Relaxed surfaces of PdAg (Pm-3m)

Miller indices refer to the conventional cell with roughly a = 3.2 Å. A slab's termination, or an adsorbate's site, needn't be the most stable one. Unless it was free, the lattice is the bulk crystal's, which may come from another functional.

A (110) slab (7 Ag and 7 Pd atoms), relaxed in r2SCAN:
14
Lattice="3.184 0 0 0 4.5029 0 0 0 27.9086" pbc="T T F"
Ag 1.592 0 7.144
Pd 0 2.251 7.288
Pd 0 0 9.401
Ag 1.592 2.251 9.495
Ag 1.592 0 11.679
Pd 0 2.251 11.727
Pd 0 0 13.954
Ag 1.592 2.251 13.954
Ag 1.592 0 16.23
Pd 0 2.251 16.182
Ag 1.592 2.251 18.414
Pd 0 0 18.508
Pd 0 2.251 20.621
Ag 1.592 0 20.765

A (211) slab (12 Ag and 12 Pd atoms), relaxed in r2SCAN with the first 8 atoms held:
24
Lattice="4.5029 0 0 0 5.5149 0 0 0 28.6986" pbc="T T F"
Pd 0 0 12.399
Ag 0 2.757 12.399
Ag 2.251 0.919 13.699
Pd 2.251 3.677 13.699
Pd 0 1.838 14.999
Ag 0 4.596 14.999
Pd 2.251 0 16.299
Ag 2.251 2.757 16.299
Ag 0 4.827 7.359
Pd 0 2.052 7.456
Pd 2.251 0.636 8.33
Ag 2.251 3.381 8.317
Ag 0 0.859 9.878
Pd 0 3.617 9.86
Pd 2.251 2.014 10.998
Ag 2.251 4.765 11.007
Ag 0 0.75 17.692
Pd 0 3.501 17.7
Pd 2.251 1.897 18.839
Ag 2.251 4.656 18.821
Ag 0 2.134 20.381
Pd 0 4.879 20.369
Pd 2.251 3.462 21.242
Ag 2.251 0.688 21.339

A (210) slab (11 Ag and 11 Pd atoms), relaxed in r2SCAN with the first 10 atoms held:
22
Lattice="3.184 0 0 0 7.1197 0 0 0 29.3513" pbc="T T F"
Pd 0 5.696 11.472
Ag 1.592 0.712 12.184
Pd 0 2.848 12.896
Ag 1.592 4.984 13.608
Pd 0 0 14.32
Ag 1.592 2.136 15.032
Pd 0 4.272 15.744
Ag 1.592 6.408 16.456
Pd 0 1.424 17.168
Ag 1.592 3.56 17.88
Pd 0 7.095 7.376
Ag 1.592 2.173 7.879
Pd 0 4.329 8.561
Ag 1.592 6.405 9.417
Pd 0 1.446 10.014
Ag 1.592 3.574 10.716
Pd 0 5.661 18.664
Ag 1.592 0.715 19.276
Pd 0 2.872 19.986
Ag 1.592 4.958 20.867
Pd 0 0.054 21.376
Ag 1.592 2.206 22.085

A (221) slab (30 Ag and 30 Pd atoms), relaxed in r2SCAN:
60
Lattice="7.1197 0 0 -2.8479 8.5436 0 0 0 30.3201" pbc="T T F"
Pd 0.073 0.08 7.501
Ag 0.672 2.763 7.759
Ag -0.658 6.885 7.866
Pd 2.707 1.015 8.309
Pd 1.512 5.272 8.438
Ag 3.609 3.567 8.715
Ag 1.992 7.906 8.709
Pd 4.14 6.255 9.227
Pd 5.681 1.856 9.283
Ag -0.825 4.531 9.636
Ag 0.737 0.243 10.032
Pd 1.411 2.936 10.349
Pd 0.037 7.062 10.476
Ag 3.506 1.199 10.894
Ag 2.206 5.459 11.03
Pd 4.321 3.767 11.37
Pd 2.772 8.088 11.435
Ag -0.686 2.114 11.936
Ag 4.93 6.413 11.938
Pd -0.039 4.742 12.418
Pd 1.449 0.462 12.591
Ag 2.152 3.118 13.008
Ag 0.717 7.316 13.108
Pd 4.261 1.414 13.536
Pd 2.883 5.702 13.656
Ag 4.991 4.011 14.025
Ag 3.532 8.315 14.115
Pd 0.014 2.377 14.573
Pd -1.463 6.629 14.633
Ag 2.136 0.712 15.16
Ag 0.712 4.984 15.16
Pd 2.887 3.338 15.687
Pd 1.41 7.59 15.747
Ag 5.011 1.653 16.205
Ag 3.553 5.956 16.295
Pd 5.661 4.265 16.664
Pd 0.011 0.01 16.784
Ag 0.707 2.651 17.212
Ag -0.728 6.85 17.312
Pd 2.823 0.962 17.729
Pd 1.463 5.226 17.903
Ag 3.613 3.555 18.382
Ag 2.11 7.854 18.384
Pd 5.772 1.879 18.885
Pd 4.223 6.201 18.95
Ag -0.782 4.508 19.29
Ag 0.766 0.225 19.426
Pd 1.387 2.905 19.845
Pd 0.013 7.031 19.971
Ag 3.535 1.181 20.288
Ag 2.249 5.437 20.684
Pd 2.862 8.111 21.037
Pd 4.404 3.713 21.093
Ag -0.568 2.062 21.611
Ag 4.935 6.401 21.605
Pd -0.088 4.696 21.882
Pd 1.565 0.409 22.011
Ag 2.082 3.083 22.454
Ag 0.751 7.204 22.561
Pd 4.198 1.344 22.819
